Relaxed structures: Cmcm InVO4(011) on P63mc GaN(11-20)

1 cell of InVO4(011) on 2 of GaN(11-20), with [100] along [1-100]; the film is strained by −3.4% and −4.2% in the plane and +3.4% along its normal. The learned potential PET-MAD placed the film on the substrate, for up to three pairs of terminations. DFT then relaxed up to 6 Å on each side of the interface, with the rest of the substrate held and the rest of the film rigid, and the same atoms of each slab alone.

The interface (48 Ga, 14 In, 48 N, 56 O and 14 V atoms), relaxed in r2SCAN+rVV10:
180
Lattice="0 5.512 0 -10.3655 0 0 0 0 51.2" pbc="T T F"
N -7.115 0.934 6.857
N -1.933 0.934 6.857
N -9.708 4.575 6.857
N -4.525 4.575 6.857
Ga -5.309 0.725 7.085
Ga -0.126 0.725 7.085
Ga -7.901 4.783 7.083
Ga -2.718 4.783 7.083
N -9.723 1.835 8.444
N -4.54 1.835 8.444
Ga -7.774 1.857 8.405
Ga -2.591 1.857 8.405
N -7.133 3.675 8.444
Ga -5.184 3.653 8.405
N -1.95 3.675 8.444
Ga -0.002 3.653 8.405
N -7.143 0.927 10.033
N -1.96 0.927 10.033
N -9.734 4.583 10.033
N -4.551 4.583 10.033
Ga -5.188 0.911 10.061
Ga -0.005 0.911 10.061
Ga -7.779 4.6 10.061
Ga -2.597 4.6 10.061
N -9.727 1.837 11.628
Ga -7.774 1.837 11.628
N -4.544 1.837 11.628
Ga -2.592 1.837 11.628
N -7.135 3.675 11.628
Ga -5.183 3.675 11.628
N -1.953 3.675 11.628
Ga 0 3.675 11.628
N -7.135 0.919 13.219
Ga -5.183 0.919 13.219
N -1.953 0.919 13.219
Ga 0 0.919 13.219
N -9.727 4.593 13.219
Ga -7.774 4.593 13.219
N -4.544 4.593 13.219
Ga -2.592 4.593 13.219
N -9.727 1.837 14.81
Ga -7.774 1.837 14.81
N -4.544 1.837 14.81
Ga -2.592 1.837 14.81
N -7.135 3.675 14.81
Ga -5.183 3.675 14.81
N -1.953 3.675 14.81
Ga 0 3.675 14.81
N -7.135 0.919 16.401
Ga -5.183 0.919 16.401
N -1.953 0.919 16.401
Ga 0 0.919 16.401
N -9.727 4.593 16.401
Ga -7.774 4.593 16.401
N -4.544 4.593 16.401
Ga -2.592 4.593 16.401
N -9.727 1.837 17.993
Ga -7.774 1.837 17.993
N -4.544 1.837 17.993
Ga -2.592 1.837 17.993
N -7.135 3.675 17.993
Ga -5.183 3.675 17.993
N -1.953 3.675 17.993
Ga 0 3.675 17.993
N -7.133 0.916 19.553
Ga -5.176 0.916 19.573
N -1.945 0.916 19.585
Ga -0.002 0.917 19.606
N -9.727 4.589 19.597
Ga -7.772 4.598 19.57
N -4.539 4.597 19.565
Ga -2.591 4.59 19.59
N -4.523 1.845 21.142
Ga -7.777 1.852 21.112
N -7.14 3.68 21.134
Ga -2.572 1.835 21.177
Ga -5.181 3.674 21.151
N -1.95 3.676 21.177
Ga -0.013 3.661 21.174
N -9.736 1.813 21.252
N -7.119 0.912 22.651
Ga -5.168 0.909 22.714
N -4.528 4.605 22.704
N -1.939 0.899 22.793
N -9.72 4.553 22.817
Ga -7.754 4.611 22.761
Ga -2.594 4.58 22.823
Ga -0.003 0.854 22.88
Ga -7.717 2.005 24.083
Ga -0.112 3.45 24.195
N -4.6 1.891 24.277
Ga -2.695 1.896 24.27
N -1.926 3.612 24.337
N -7.137 3.735 24.285
Ga -5.262 3.751 24.305
N -9.593 1.785 24.564
O -4.536 5.104 25.502
O -7.098 0.966 25.616
O -2.169 1.04 25.892
V -5.429 1.171 26.046
O -5.297 2.785 26.457
In -8.919 1.219 26.68
In -4.069 4.249 27.319
V -1.903 1.212 27.518
O -5.298 0.594 27.752
O -0.26 1.21 27.834
O -2.619 2.7 28.06
O -7.925 2.469 28.15
O -8.02 5.367 28.183
O -10.297 3.89 28.353
O -2.576 5.343 28.356
O -5.34 3.516 28.806
V -8.702 3.901 28.846
In -6.718 1.148 29.376
In -1.632 3.849 29.604
V -5.021 3.787 30.4
O -8.536 3.857 30.494
O -3.387 3.78 30.77
O -5.691 5.354 30.752
O -0.659 2.486 30.974
O -0.637 5.158 30.98
O -8.135 1.076 31.133
O -2.982 1.052 31.063
O -5.846 2.442 31.073
V -1.42 1.056 31.635
In -4.719 1.066 32.215
In -9.901 3.822 32.217
V -8.018 1.076 32.798
O -1.317 1.057 33.299
O -6.464 1.011 33.373
O -8.787 2.502 33.455
O -8.821 5.181 33.456
O -3.863 2.384 33.675
O -3.828 5.219 33.671
O -0.965 3.831 33.829
O -6.185 3.866 33.752
V -4.63 3.812 34.329
In -2.746 1.066 34.911
In -7.929 3.822 34.91
V -0.863 3.832 35.492
O -4.528 3.813 35.994
O -9.674 3.767 36.068
O -1.632 5.258 36.15
O -1.665 2.425 36.151
O -9.395 1.11 36.447
O -7.039 2.463 36.366
O -7.073 5.14 36.369
O -4.175 1.075 36.524
V -7.841 1.056 37.024
In -0.774 1.066 37.605
In -5.956 3.822 37.606
V -4.073 1.076 38.187
O -7.741 1.056 38.681
O -2.511 1.071 38.753
O -4.837 2.497 38.871
O -4.839 5.161 38.86
O -10.243 2.402 39.012
O -10.235 5.236 39.002
O -7.395 3.818 39.192
O -2.234 3.827 39.201
V -0.643 3.823 39.666
In -9.207 1.063 40.287
In -3.941 3.833 40.387
V -7.274 3.82 40.84
O -0.427 3.826 41.303
O -5.727 3.823 41.441
O -8.073 2.413 41.485
O -8.077 5.224 41.488
O -3.089 2.523 41.91
O -3.087 5.136 41.91
O -0.104 1.067 41.99
O -5.495 1.066 42.348
V -3.801 1.073 42.655
In -7.353 1.063 42.958
In -1.744 3.828 42.959
V -0.077 1.069 43.674
O -3.535 1.073 44.216
O -0.905 2.439 44.204
O -0.922 5.223 44.207
O -8.771 1.057 44.304

The strained slab of Cmcm InVO4(011) alone (14 In, 56 O and 14 V atoms), relaxed in r2SCAN+rVV10:
84
Lattice="0 5.512 0 -10.3655 0 0 0 0 32" pbc="T T F"
O -7.051 1.069 6.613
O -1.938 1.064 6.721
O -4.539 2.433 6.716
O -4.54 5.215 6.718
V -5.381 1.068 7.239
In -8.476 1.076 7.957
In -3.72 3.823 7.975
V -1.663 1.065 8.279
O -10.334 1.07 8.578
O -5.372 1.07 8.926
O -2.382 2.508 9.025
O -2.38 5.134 9.025
O -7.76 2.43 9.425
O -7.763 5.234 9.426
O -10.111 3.826 9.473
O -5.05 3.822 9.616
V -8.564 3.832 10.076
In -1.531 3.818 10.538
In -6.634 1.077 10.63
V -4.831 3.828 11.256
O -8.439 3.834 11.726
O -3.239 3.823 11.726
O -5.613 2.422 11.92
O -5.602 5.244 11.907
O -0.632 5.161 12.043
O -0.629 2.484 12.051
O -8.104 1.082 12.228
O -2.967 1.07 12.154
V -1.404 1.065 12.724
In -4.702 1.075 13.305
In -9.884 3.831 13.306
V -8.002 1.085 13.887
O -1.301 1.066 14.388
O -6.447 1.02 14.462
O -8.771 2.511 14.544
O -8.804 5.19 14.545
O -3.847 2.393 14.764
O -6.168 3.875 14.842
O -3.812 5.228 14.761
O -0.949 3.84 14.918
V -4.614 3.82 15.419
In -2.729 1.075 16.001
In -7.913 3.831 15.999
V -0.847 3.841 16.582
O -4.511 3.822 17.083
O -1.649 2.434 17.24
O -9.657 3.776 17.157
O -1.615 5.267 17.239
O -9.379 1.119 17.536
O -7.022 2.472 17.456
O -7.057 5.149 17.459
O -4.159 1.084 17.613
V -7.824 1.065 18.113
In -0.757 1.075 18.694
In -5.94 3.831 18.696
V -4.057 1.085 19.277
O -7.724 1.065 19.77
O -2.494 1.08 19.842
O -4.822 5.17 19.949
O -4.821 2.506 19.96
O -10.227 2.411 20.101
O -10.219 5.245 20.091
O -7.378 3.827 20.281
O -2.218 3.836 20.291
V -0.627 3.832 20.755
In -9.19 1.072 21.376
In -3.924 3.842 21.476
V -7.258 3.829 21.93
O -0.41 3.835 22.392
O -5.711 3.832 22.53
O -8.056 2.422 22.574
O -8.06 5.233 22.577
O -3.073 2.532 22.999
O -3.07 5.145 22.999
O -0.087 1.076 23.079
O -5.478 1.075 23.437
V -3.785 1.082 23.744
In -7.337 1.072 24.047
In -1.728 3.837 24.048
V -0.06 1.078 24.764
O -3.518 1.082 25.305
O -0.888 2.448 25.293
O -0.906 5.232 25.296
O -8.754 1.066 25.394
